Relaxed structures: Fd-3m LaNi2(100) on Fm-3m MgS(100)

1 cell of LaNi2(100) on 2 of MgS(100), with [01-1] along [001]; the film is strained by +0.7% and +0.7% in the plane and −1.0% along its normal. The learned potential PET-MAD placed the film on the substrate, for up to three pairs of terminations. DFT then relaxed up to 6 Å on each side of the interface, with the rest of the substrate held and the rest of the film rigid, and the same atoms of each slab alone.

The interface (7 La, 14 Mg, 14 Ni and 14 S atoms), relaxed in r2SCAN+rVV10:
49
Lattice="3.6629 3.6629 0 -3.6629 3.6629 0 0 0 43.2" pbc="T T F"
S -1.833 5.491 6.831
S 1.83 5.491 6.831
Mg -0.003 3.662 7.015
Mg 3.66 3.662 7.015
Mg 1.831 1.831 9.442
Mg 1.831 5.494 9.442
S -0.001 3.66 9.522
S -0.001 7.323 9.522
Mg 0 0 12.086
S -1.831 1.832 12.086
S 1.831 1.831 12.086
Mg 0 3.663 12.086
S 0 0 14.676
Mg -1.831 1.831 14.676
Mg 1.831 1.831 14.676
S 0 3.663 14.676
Mg 0 0 17.266
S -1.831 1.831 17.266
S 1.831 1.831 17.266
Mg 0 3.663 17.266
S -0.001 3.662 19.85
Mg 1.83 5.493 19.828
Mg 1.83 1.83 19.924
S 3.662 3.662 19.873
Mg -0.002 3.66 22.372
S 1.829 5.492 22.35
Mg 3.661 3.661 22.546
S 1.83 1.829 22.645
Ni 2.682 2.686 24.849
Ni 0.971 0.976 24.851
La 1.826 5.491 25.25
Ni 0.859 2.8 26.539
Ni -0.868 4.527 26.539
La 3.661 3.663 27.297
Ni -0.929 2.739 28.287
Ni 0.921 4.588 28.288
La 1.828 1.833 29.128
Ni 2.743 4.58 30.065
Ni 0.912 6.412 30.065
La -0.004 3.664 30.966
Ni 0.904 0.91 31.859
Ni 2.745 2.75 31.86
La -1.835 1.837 32.736
Ni 0.945 2.707 33.671
Ni -0.966 4.616 33.672
La 3.648 3.655 34.549
Ni -0.896 2.774 35.316
Ni 0.878 4.546 35.312
La 1.816 1.83 36.388

The strained slab of Fd-3m LaNi2(100) alone (7 La and 14 Ni atoms), relaxed in r2SCAN+rVV10:
21
Lattice="3.6629 3.6629 0 -3.6629 3.6629 0 0 0 25.6" pbc="T T F"
Ni 0.928 0.936 7.109
La -1.837 1.837 7.092
Ni 2.73 2.739 7.109
Ni 0.847 2.82 8.606
Ni -0.852 4.519 8.605
La -0.003 0.008 9.415
Ni -0.932 2.741 10.338
Ni 0.926 4.599 10.338
La 1.829 1.839 11.231
Ni -0.918 0.924 12.143
Ni -2.75 2.755 12.143
La -0.003 3.671 13.044
Ni 0.906 0.916 13.938
Ni 2.746 2.756 13.938
La -1.834 1.843 14.815
Ni 0.946 2.713 15.749
Ni -0.964 4.622 15.75
La 3.65 3.661 16.627
Ni -0.895 2.78 17.394
Ni 0.88 4.553 17.391
La 1.818 1.837 18.466

The interface (7 La, 14 Mg, 14 Ni and 14 S atoms), relaxed in r2SCAN+rVV10:
49
Lattice="3.6629 3.6629 0 -3.6629 3.6629 0 0 0 44.8" pbc="T T F"
S -1.833 5.491 7.122
S 1.83 5.491 7.122
Mg -0.003 3.662 7.306
Mg 3.66 3.662 7.306
Mg 1.831 1.831 9.734
Mg 1.831 5.494 9.734
S -0.001 3.66 9.813
S -0.001 7.323 9.813
Mg 0 0 12.377
S -1.831 1.832 12.377
S 1.831 1.831 12.377
Mg 0 3.663 12.377
S 0 0 14.967
Mg -1.831 1.831 14.967
Mg 1.831 1.831 14.967
S 0 3.663 14.967
Mg 0 0 17.558
S -1.831 1.831 17.558
S 1.831 1.831 17.558
Mg 0 3.663 17.558
S -0.008 3.652 20.146
Mg 1.821 5.486 20.13
S 3.661 3.663 20.171
Mg -1.827 5.496 20.177
Mg -0.037 3.606 22.706
S 1.802 5.472 22.686
S -1.876 5.435 22.797
Mg 3.608 3.62 22.87
Ni 2.181 2.265 24.93
La 1.524 5.225 25.529
Ni 0.822 2.85 26.789
Ni -0.889 4.576 26.794
La 0.089 0.145 27.46
Ni -0.964 2.777 28.455
Ni 0.937 4.675 28.505
La 1.889 1.973 29.384
Ni -0.893 1.005 30.23
Ni -2.74 2.851 30.231
La -0.01 3.737 31.165
Ni 0.878 0.965 32.054
Ni 2.761 2.848 32.05
La -1.848 1.911 32.966
Ni 0.973 2.756 33.753
Ni -0.99 4.716 33.751
Ni -0.873 2.87 35.313
Ni 0.854 4.599 35.316
La -0.017 0.071 35.395
Ni -1.855 1.929 37.221
La -0.021 3.744 37.684

The strained slab of Fd-3m LaNi2(100) alone (7 La and 14 Ni atoms), relaxed in r2SCAN+rVV10:
21
Lattice="3.6629 3.6629 0 -3.6629 3.6629 0 0 0 26.88" pbc="T T F"
La -0.095 3.709 6.798
Ni 1.761 1.839 7.345
La 3.599 3.705 9.14
Ni 0.809 2.84 9.228
Ni -0.908 4.558 9.238
Ni -1.033 2.711 10.807
Ni 0.94 4.684 10.805
La 1.783 1.866 11.638
Ni 2.728 4.584 12.518
Ni 0.838 6.475 12.517
La -0.048 3.697 13.444
Ni 0.84 0.925 14.332
Ni 2.723 2.808 14.329
La 1.778 5.534 15.244
Ni 0.935 2.716 16.032
Ni -1.028 4.677 16.029
Ni -0.911 2.831 17.592
Ni 0.816 4.559 17.594
La 3.608 3.694 17.674
Ni 1.771 5.552 19.5
La -0.059 3.704 19.963

The interface (7 La, 14 Mg, 14 Ni and 14 S atoms), relaxed in r2SCAN+rVV10:
49
Lattice="3.6629 3.6629 0 -3.6629 3.6629 0 0 0 44.8" pbc="T T F"
S -1.833 5.491 7.211
S 1.83 5.491 7.211
Mg -0.003 3.662 7.395
Mg 3.66 3.662 7.395
Mg 1.831 1.831 9.823
Mg 1.831 5.494 9.823
S -0.001 3.66 9.903
S -0.001 7.323 9.903
Mg 0 0 12.466
S -1.831 1.832 12.466
S 1.831 1.831 12.466
Mg 0 3.663 12.466
S 0 0 15.057
Mg -1.831 1.831 15.057
Mg 1.831 1.831 15.057
S 0 3.663 15.057
Mg 0 0 17.647
S -1.831 1.831 17.647
S 1.831 1.831 17.647
Mg 0 3.663 17.647
S -3.659 3.659 20.204
Mg -1.821 1.824 20.268
Mg 1.807 1.856 20.334
S -0.019 3.685 20.304
Mg 0.056 7.266 22.65
S -1.812 1.819 22.909
S 1.784 1.878 23.004
Mg -0.062 3.736 23.052
La -0.917 0.975 25.685
Ni -1.156 3.046 27.02
Ni 0.673 4.882 27.022
La 1.682 2.041 27.729
Ni -1.083 1.147 28.739
Ni -2.998 3.063 28.688
La -0.141 3.869 29.657
Ni 0.754 1.157 30.509
Ni 2.57 2.973 30.508
La -2.01 2.075 31.405
Ni 0.737 2.991 32.305
Ni -1.094 4.822 32.305
La -0.179 0.24 33.221
Ni -1.067 3.016 34.102
Ni 0.71 4.794 34.105
La 1.651 2.077 35.004
Ni -1.152 1.218 35.812
Ni -2.86 2.931 35.812
Ni 0.739 1.158 37.316
Ni 2.576 2.983 37.314
La -0.17 3.919 37.265

The strained slab of Fd-3m LaNi2(100) alone (7 La and 14 Ni atoms), relaxed in r2SCAN+rVV10:
21
Lattice="3.6629 3.6629 0 -3.6629 3.6629 0 0 0 25.6" pbc="T T F"
La -0.843 0.91 7.035
Ni -1.174 3.062 8.258
Ni 0.676 4.914 8.257
La 1.676 2.057 9.012
Ni -3.017 3.092 9.91
Ni -1.097 1.171 9.965
La -0.144 3.883 10.884
Ni 0.728 1.184 11.748
Ni 2.552 3.009 11.746
La -2.048 2.124 12.634
Ni 0.699 3.039 13.535
Ni -1.133 4.871 13.535
La -0.218 0.289 14.45
Ni -1.106 3.064 15.331
Ni 0.671 4.843 15.334
La 1.612 2.125 16.233
Ni -1.191 1.266 17.041
Ni -2.898 2.979 17.041
Ni 0.7 1.206 18.545
Ni 2.538 3.031 18.543
La -0.209 3.967 18.494
